Relaxed surfaces of NiPd4 (I4/m)

Miller indices refer to the conventional cell with roughly a = 6.1 Å, c = 3.8 Å. A slab's termination, or an adsorbate's site, needn't be the most stable one. Unless it was free, the lattice is the bulk crystal's, which may come from another functional.

A (101) slab (16 Ni and 64 Pd atoms, net moment 38.8 μB), relaxed in r2SCAN:
80
Lattice="4.7048 0 0 -1.3928 18.6001 0 0 0 27.3565" pbc="T T F"
Ni 0.077 7.949 7.51
Ni 0.918 12.595 7.475
Pd 3.231 11.476 7.833
Pd 2.394 6.849 7.882
Pd -0.626 16.082 7.919
Pd 1.575 2.162 7.971
Pd 0.856 10.219 8.382
Pd 1.675 14.854 8.421
Pd 3.865 0.966 8.503
Pd 0.006 5.615 8.484
Pd 2.375 4.431 9.111
Pd 3.202 9.098 9.105
Pd -0.686 13.697 9.068
Pd 0.136 18.341 9.065
Pd 2.461 17.129 9.717
Pd -0.025 3.217 9.767
Pd 0.839 7.852 9.829
Pd 1.663 12.463 9.793
Ni 2.343 2.015 10.391
Ni 3.184 6.655 10.408
Ni -0.689 11.288 10.395
Ni 0.124 15.943 10.366
Pd 0.007 0.833 11.087
Pd 0.83 5.475 11.128
Pd 1.649 10.114 11.117
Pd 2.475 14.777 11.081
Pd 3.138 4.267 11.729
Pd 3.955 8.905 11.746
Pd 0.08 13.554 11.706
Pd 0.924 18.213 11.674
Pd 3.288 17.013 12.335
Pd 0.813 3.056 12.388
Pd 1.651 7.701 12.427
Pd 2.47 12.359 12.378
Pd 3.132 1.841 12.991
Pd 3.968 6.494 13.039
Pd 0.07 11.148 13.018
Pd 0.888 15.798 12.977
Ni 0.753 0.665 13.654
Ni 1.584 5.317 13.703
Ni 2.414 9.964 13.7
Ni 3.235 14.618 13.656
Pd 0.874 13.435 14.339
Pd 1.681 18.088 14.318
Pd 3.91 4.141 14.366
Pd 0.056 8.784 14.379
Pd -0.707 16.882 14.929
Pd 1.524 2.926 14.968
Pd 2.36 7.57 15.022
Pd 3.179 12.224 14.979
Pd 3.904 1.715 15.627
Pd 1.694 15.677 15.611
Pd 0.02 6.37 15.682
Pd 0.864 11.029 15.651
Pd 1.507 0.507 16.229
Pd -0.705 14.468 16.239
Pd 2.33 5.149 16.269
Pd 3.174 9.806 16.275
Ni 2.464 17.927 16.949
Ni -0.006 3.968 16.966
Ni 0.82 8.64 16.991
Ni 1.633 13.294 16.961
Pd 0.105 16.73 17.528
Pd 2.362 2.765 17.589
Pd 3.188 7.454 17.639
Pd -0.719 12.119 17.564
Pd -0.038 1.551 18.246
Pd 0.808 6.241 18.292
Pd 1.63 10.885 18.289
Pd 2.447 15.484 18.252
Pd 2.331 0.368 18.873
Pd 3.177 5.016 18.854
Pd 3.973 9.728 18.936
Pd 0.088 14.363 18.974
Pd 0.762 3.821 19.386
Pd 1.57 8.5 19.438
Pd 2.418 13.107 19.524
Pd 3.255 17.734 19.475
Ni 0.867 16.634 19.846
Ni 0.026 11.987 19.881

A (101) slab (16 Ni and 64 Pd atoms, net moment 38.8 μB), relaxed in r2SCAN with the first 32 atoms held:
80
Lattice="4.7048 0 0 -1.3928 18.6001 0 0 0 26.7004" pbc="T T F"
Pd 1.555 2.155 11.065
Pd 2.383 6.805 11.065
Pd 3.211 11.455 11.065
Pd -0.666 16.105 11.065
Pd 3.889 0.937 11.708
Pd 0.013 5.587 11.708
Pd 0.841 10.237 11.708
Pd 1.669 14.887 11.708
Pd 2.398 4.38 12.38
Pd 3.226 9.03 12.38
Pd -0.651 13.68 12.38
Pd 0.177 18.33 12.38
Pd 0.028 3.161 13.022
Pd 0.856 7.811 13.022
Pd 1.684 12.461 13.022
Pd 2.512 17.111 13.022
Ni 2.347 1.994 13.678
Ni 3.175 6.644 13.678
Ni -0.701 11.294 13.678
Ni 0.126 15.944 13.678
Pd -0.038 0.827 14.334
Pd 0.79 5.477 14.334
Pd 1.618 10.127 14.334
Pd 2.446 14.777 14.334
Pd 3.125 4.259 14.977
Pd 3.953 8.909 14.977
Pd 0.076 13.559 14.977
Pd 0.904 18.209 14.977
Pd 0.805 3.052 15.649
Pd 1.633 7.702 15.649
Pd 2.461 12.352 15.649
Pd 3.289 17.002 15.649
Ni 0.83 4.63 7.469
Ni 1.658 9.28 7.469
Ni 2.486 13.93 7.469
Ni -1.391 18.58 7.469
Pd 3.154 3.526 7.835
Pd 3.982 8.176 7.835
Pd 0.106 12.826 7.835
Pd 0.934 17.476 7.835
Pd 0.777 2.255 8.354
Pd 1.605 6.905 8.354
Pd 2.433 11.555 8.354
Pd 3.261 16.205 8.354
Pd 3.125 1.12 9.071
Pd 3.953 5.77 9.071
Pd 0.076 10.42 9.071
Pd 0.904 15.07 9.071
Pd 1.591 4.52 9.781
Pd 2.419 9.17 9.781
Pd 3.247 13.82 9.781
Pd -0.63 18.47 9.781
Ni 3.935 3.334 10.374
Ni 0.058 7.984 10.374
Ni 0.886 12.634 10.374
Ni 1.714 17.284 10.374
Pd 3.113 1.839 16.249
Pd 3.941 6.489 16.249
Pd 0.064 11.139 16.249
Pd 0.892 15.789 16.249
Ni 0.771 0.672 16.962
Ni 1.599 5.322 16.962
Ni 2.427 9.972 16.962
Ni 3.255 14.622 16.962
Pd 3.97 4.126 17.593
Pd 0.093 8.776 17.593
Pd 0.921 13.426 17.593
Pd 1.749 18.076 17.593
Pd 1.584 2.929 18.261
Pd 2.412 7.579 18.261
Pd 3.24 12.229 18.261
Pd -0.636 16.879 18.261
Pd 3.952 1.721 18.848
Pd 0.075 6.371 18.848
Pd 0.903 11.021 18.848
Pd 1.731 15.671 18.848
Pd 1.54 0.533 19.394
Pd 2.368 5.183 19.394
Pd 3.196 9.833 19.394
Pd -0.681 14.483 19.394

A (310) slab (12 Ni and 48 Pd atoms, net moment 29 μB), relaxed in r2SCAN:
60
Lattice="3.8714 0 0 0 19.1874 0 0 0 23.9523" pbc="T T F"
Pd 1.936 7.526 7.127
Pd 0 17.119 7.127
Pd 1.936 0.038 7.188
Pd 0 1.939 7.198
Pd 1.936 3.897 7.161
Pd 0 9.631 7.188
Pd 1.936 11.533 7.198
Pd 0 13.491 7.161
Ni 0 5.762 7.388
Ni 1.936 15.356 7.388
Ni 1.936 1.87 9.028
Ni 0 11.463 9.028
Pd 0 3.782 9.087
Pd 1.936 5.748 9.142
Pd 0 7.623 9.092
Pd 1.936 9.562 9.074
Pd 1.936 13.376 9.087
Pd 0 15.342 9.142
Pd 1.936 17.216 9.092
Pd 0 19.156 9.074
Pd 0 1.89 11.012
Pd 1.936 3.736 11.024
Pd 0 5.707 11.05
Ni 1.936 7.646 11.01
Pd 0 9.552 10.975
Pd 1.936 11.484 11.012
Pd 0 13.329 11.024
Pd 1.936 15.301 11.05
Ni 0 17.24 11.01
Pd 1.936 19.145 10.975
Ni 0 3.751 12.943
Pd 1.936 5.69 12.902
Pd 0 7.661 12.928
Pd 1.936 9.507 12.94
Ni 1.936 13.345 12.943
Pd 0 15.283 12.902
Pd 1.936 17.255 12.928
Pd 0 19.1 12.94
Pd 1.936 1.845 12.978
Pd 0 11.439 12.978
Pd 0 5.648 14.81
Pd 1.936 15.242 14.81
Pd 0 1.835 14.878
Pd 1.936 3.774 14.86
Pd 1.936 7.615 14.866
Ni 0 9.527 14.924
Pd 1.936 11.428 14.878
Pd 0 13.368 14.86
Pd 0 17.208 14.866
Ni 1.936 19.121 14.924
Ni 1.936 5.635 16.564
Ni 0 15.228 16.564
Pd 1.936 1.766 16.764
Pd 0 3.871 16.825
Pd 0 7.5 16.791
Pd 1.936 9.458 16.755
Pd 0 11.359 16.764
Pd 1.936 13.465 16.825
Pd 1.936 17.093 16.791
Pd 0 19.051 16.755

A (100) slab (16 Ni and 64 Pd atoms, net moment 36.5 μB), relaxed in r2SCAN with the first 32 atoms held:
80
Lattice="3.8714 0 0 0 24.2165 0 0 0 25.8589" pbc="T T F"
Pd 0 2.381 10.789
Pd 0 8.436 10.789
Pd 0 14.49 10.789
Pd 0 20.544 10.789
Pd 1.936 0.631 11.391
Pd 1.936 6.685 11.391
Pd 1.936 12.74 11.391
Pd 1.936 18.794 11.391
Pd 0 4.813 11.989
Pd 0 10.867 11.989
Pd 0 16.921 11.989
Pd 0 22.975 11.989
Ni 1.936 3.013 12.616
Ni 1.936 9.067 12.616
Ni 1.936 15.121 12.616
Ni 1.936 21.175 12.616
Pd 0 1.213 13.243
Pd 0 7.267 13.243
Pd 0 13.321 13.243
Pd 0 19.375 13.243
Pd 1.936 5.394 13.841
Pd 1.936 11.448 13.841
Pd 1.936 17.503 13.841
Pd 1.936 23.557 13.841
Pd 0 3.644 14.443
Pd 0 9.698 14.443
Pd 0 15.752 14.443
Pd 0 21.806 14.443
Pd 1.936 1.771 15.04
Pd 1.936 7.825 15.04
Pd 1.936 13.879 15.04
Pd 1.936 19.934 15.04
Pd 0 1.074 7.303
Pd 0 7.129 7.303
Pd 0 13.183 7.303
Pd 0 19.237 7.303
Pd 1.936 5.411 7.847
Pd 1.936 11.465 7.847
Pd 1.936 17.519 7.847
Pd 1.936 23.573 7.847
Pd 0 3.663 8.327
Pd 0 9.717 8.327
Pd 0 15.771 8.327
Pd 0 21.825 8.327
Pd 1.936 1.829 8.929
Pd 1.936 7.883 8.929
Pd 1.936 13.938 8.929
Pd 1.936 19.992 8.929
Ni 0 6.035 9.599
Ni 0 12.089 9.599
Ni 0 18.143 9.599
Ni 0 24.197 9.599
Pd 1.936 4.215 10.242
Pd 1.936 10.269 10.242
Pd 1.936 16.323 10.242
Pd 1.936 22.377 10.242
Ni 0 -0.002 15.687
Ni 0 6.052 15.687
Ni 0 12.107 15.687
Ni 0 18.161 15.687
Pd 1.936 4.25 16.258
Pd 1.936 10.304 16.258
Pd 1.936 16.358 16.258
Pd 1.936 22.412 16.258
Pd 0 2.318 16.94
Pd 0 8.372 16.94
Pd 0 14.426 16.94
Pd 0 20.48 16.94
Pd 1.936 0.554 17.535
Pd 1.936 6.608 17.535
Pd 1.936 12.663 17.535
Pd 1.936 18.717 17.535
Pd 0 4.775 18.083
Pd 0 10.829 18.083
Pd 0 16.883 18.083
Pd 0 22.937 18.083
Ni 1.936 3.054 18.389
Ni 1.936 9.108 18.389
Ni 1.936 15.163 18.389
Ni 1.936 21.217 18.389

A (110) slab (8 Ni and 32 Pd atoms, net moment 19.2 μB), relaxed in r2SCAN:
40
Lattice="4.7048 0 0 1.5192 7.0571 0 0 0 31.5126" pbc="T T F"
Ni 2.457 5.369 7.517
Pd 1.682 0.719 8.009
Pd 4.789 4.341 7.974
Pd 5.548 6.795 8.831
Pd 2.474 3.206 8.855
Pd 4.794 2.166 9.696
Pd 3.209 5.711 9.794
Pd 2.461 1.135 10.624
Pd 5.597 4.642 10.593
Ni 0.146 0.088 11.441
Ni 3.255 3.578 11.431
Pd 0.894 2.538 12.286
Pd 4.073 6.076 12.304
Pd 1.717 5.02 13.143
Pd 3.287 1.487 13.182
Pd 0.915 0.408 14.032
Pd 4.019 3.942 14.011
Pd 1.688 2.899 14.92
Pd 4.813 6.415 14.935
Ni 4.067 1.845 15.756
Ni 2.473 5.355 15.756
Pd 1.727 0.785 16.578
Pd 4.852 4.3 16.593
Pd 2.521 3.258 17.501
Pd 5.625 6.792 17.481
Pd 3.253 5.712 18.33
Pd 4.823 2.18 18.37
Pd 2.467 1.124 19.208
Pd 5.646 4.662 19.227
Ni 0.17 0.055 20.072
Ni 3.285 3.621 20.082
Pd 0.943 2.558 20.92
Pd 4.079 6.065 20.888
Pd 3.331 1.489 21.719
Pd 1.746 5.034 21.816
Pd 0.992 0.405 22.682
Pd 4.066 3.994 22.658
Pd 1.751 2.858 23.538
Pd 4.858 6.481 23.504
Ni 4.083 1.831 23.996

A (312) slab (16 Ni and 64 Pd atoms, net moment 38.9 μB), relaxed in r2SCAN:
80
Lattice="4.7048 0 0 -1.54 22.3111 0 0 0 23.8672" pbc="T T F"
Pd 3.11 2.129 7.23
Pd 3.263 8.987 7.231
Pd -0.012 13.285 7.23
Pd 0.141 20.142 7.231
Pd 0.109 6.655 7.287
Pd 1.667 11.141 7.25
Pd 1.691 17.811 7.287
Pd -1.455 22.297 7.25
Ni 1.602 4.429 7.451
Ni 3.185 15.585 7.451
Pd 3.947 4.429 8.436
Pd 0.825 15.585 8.436
Pd 0.798 2.226 8.524
Pd 2.446 6.655 8.495
Pd 0.871 8.887 8.527
Ni -0.745 11.121 8.519
Pd 2.38 13.381 8.524
Pd -0.676 17.811 8.495
Pd 2.454 20.043 8.527
Ni 0.838 22.277 8.519
Pd 3.132 2.182 9.893
Pd 1.578 4.437 9.917
Ni 0.059 6.665 9.862
Pd 3.225 8.906 9.929
Pd 1.595 11.148 9.883
Pd 0.009 13.337 9.893
Pd 3.16 15.593 9.917
Ni 1.641 17.821 9.862
Pd 0.103 20.061 9.929
Pd -1.527 22.304 9.883
Pd 2.396 6.694 11.225
Pd -0.726 17.85 11.225
Ni 0.795 2.215 11.282
Pd 3.968 4.457 11.28
Pd 0.838 8.889 11.295
Pd -0.759 11.125 11.269
Ni 2.377 13.371 11.282
Pd 0.846 15.613 11.28
Pd 2.42 20.045 11.295
Pd 0.823 22.28 11.269
Pd 0.058 0.006 12.598
Pd 3.166 2.241 12.572
Pd 1.607 4.436 12.642
Pd 0.035 6.673 12.587
Ni 3.209 8.915 12.585
Pd 1.64 11.161 12.598
Pd 0.043 13.397 12.572
Pd 3.189 15.592 12.642
Pd 1.617 17.829 12.587
Ni 0.086 20.071 12.585
Pd 0.778 2.225 13.938
Pd 2.36 13.38 13.938
Ni 3.944 4.465 14.005
Pd 2.426 6.693 13.95
Pd 0.871 8.949 13.974
Pd -0.714 11.138 13.985
Ni 0.822 15.621 14.005
Pd -0.697 17.849 13.95
Pd 2.454 20.104 13.974
Pd 0.868 22.293 13.985
Ni 0.043 0.009 15.348
Pd 3.132 2.243 15.34
Pd 3.206 8.905 15.343
Ni 1.625 11.165 15.348
Pd 0.01 13.399 15.34
Pd 0.083 20.06 15.343
Pd 1.557 4.475 15.372
Pd 0.056 6.701 15.431
Pd 3.139 15.631 15.372
Pd 1.639 17.856 15.431
Ni 2.401 6.701 16.416
Ni -0.722 17.857 16.416
Pd 0.74 2.144 16.636
Pd 3.895 4.475 16.58
Pd 0.893 9.001 16.637
Pd 3.919 11.145 16.617
Pd 2.323 13.299 16.636
Pd 0.772 15.631 16.58
Pd 2.476 20.157 16.637
Pd 0.796 22.3 16.617

A (130) slab (12 Ni and 48 Pd atoms, net moment 28.9 μB), relaxed in r2SCAN:
60
Lattice="3.8714 0 0 0 19.311 0 0 0 25.3147" pbc="T T F"
Pd 0 0.355 7.275
Pd 1.936 10.01 7.275
Pd 0 3.15 7.525
Pd 1.936 12.806 7.525
Ni 0 5.758 8.117
Ni 1.936 15.413 8.117
Pd 0 8.474 8.264
Pd 1.936 18.13 8.264
Pd 1.936 1.544 8.62
Pd 0 11.199 8.62
Pd 1.936 4.28 8.994
Pd 0 13.936 8.994
Pd 1.936 6.965 9.292
Pd 0 16.621 9.292
Ni 1.936 9.639 9.773
Ni 0 19.294 9.773
Pd 0 2.688 10.178
Pd 1.936 12.344 10.178
Pd 0 5.368 10.56
Pd 1.936 15.024 10.56
Pd 0 8.103 10.957
Pd 1.936 17.759 10.957
Pd 1.936 1.142 11.302
Pd 0 10.797 11.302
Ni 1.936 3.843 11.736
Ni 0 13.498 11.736
Pd 1.936 6.547 12.086
Pd 0 16.203 12.086
Pd 1.936 9.241 12.454
Pd 0 18.896 12.454
Pd 0 2.34 12.861
Pd 1.936 11.995 12.861
Pd 0 5.033 13.229
Pd 1.936 14.689 13.229
Ni 0 7.738 13.579
Ni 1.936 17.393 13.579
Pd 1.936 0.783 14.013
Pd 0 10.438 14.013
Pd 1.936 3.477 14.358
Pd 0 13.133 14.358
Pd 1.936 6.212 14.755
Pd 0 15.867 14.755
Pd 1.936 8.892 15.137
Pd 0 18.548 15.137
Ni 0 1.941 15.542
Ni 1.936 11.597 15.542
Pd 0 4.615 16.023
Pd 1.936 14.271 16.023
Pd 0 7.3 16.321
Pd 1.936 16.955 16.321
Pd 1.936 0.381 16.694
Pd 0 10.036 16.694
Pd 1.936 3.106 17.051
Pd 0 12.761 17.051
Ni 1.936 5.823 17.198
Ni 0 15.478 17.198
Pd 1.936 8.43 17.79
Pd 0 18.086 17.79
Pd 0 1.57 18.04
Pd 1.936 11.226 18.04

A (112) slab (12 Ni and 48 Pd atoms, net moment 29.3 μB), relaxed in r2SCAN:
60
Lattice="4.7048 0 0 0.1264 17.2327 0 0 0 24.5303" pbc="T T F"
Pd 3.213 3.522 7.335
Pd 3.277 12.138 7.335
Pd 3.953 6.099 7.607
Pd 4.017 14.715 7.607
Ni 4.713 8.551 8.1
Ni 4.776 17.167 8.1
Pd 0.803 2.533 8.206
Pd 0.866 11.15 8.206
Pd 1.556 5.193 8.524
Pd 1.619 13.809 8.524
Pd 2.337 7.816 8.832
Pd 2.4 16.433 8.832
Pd 3.162 1.685 9.257
Pd 3.226 10.301 9.257
Ni 3.944 4.323 9.606
Ni 4.007 12.94 9.606
Pd 4.708 6.93 9.996
Pd 4.771 15.546 9.996
Pd 0.825 0.863 10.364
Pd 0.888 9.48 10.364
Pd 1.601 3.486 10.669
Pd 1.664 12.103 10.669
Pd 2.395 6.045 11.034
Pd 2.458 14.662 11.034
Ni 3.125 0.016 11.403
Ni 3.188 8.632 11.403
Pd 3.903 2.603 11.707
Pd 3.966 11.22 11.707
Pd 4.727 5.154 12.073
Pd 4.791 13.771 12.073
Pd 0.795 7.8 12.457
Pd 0.858 16.416 12.457
Pd 1.556 1.734 12.824
Pd 1.619 10.35 12.824
Ni 2.334 4.322 13.128
Ni 2.398 12.938 13.128
Pd 3.128 6.908 13.496
Pd 3.191 15.525 13.496
Pd 3.858 0.851 13.861
Pd 3.921 9.467 13.861
Pd 4.635 3.474 14.166
Pd 4.698 12.09 14.166
Pd 0.814 6.024 14.535
Pd 0.877 14.64 14.535
Ni 1.516 0.014 14.925
Ni 1.579 8.63 14.925
Pd 2.297 2.653 15.274
Pd 2.36 11.269 15.274
Pd 3.186 5.137 15.698
Pd 3.249 13.754 15.698
Pd 3.966 7.761 16.006
Pd 4.029 16.377 16.006
Pd 4.656 1.804 16.324
Pd 4.719 10.42 16.324
Ni 0.81 4.403 16.43
Ni 0.873 13.019 16.43
Pd 1.569 6.855 16.923
Pd 1.632 15.471 16.923
Pd 2.246 0.816 17.196
Pd 2.309 9.432 17.196
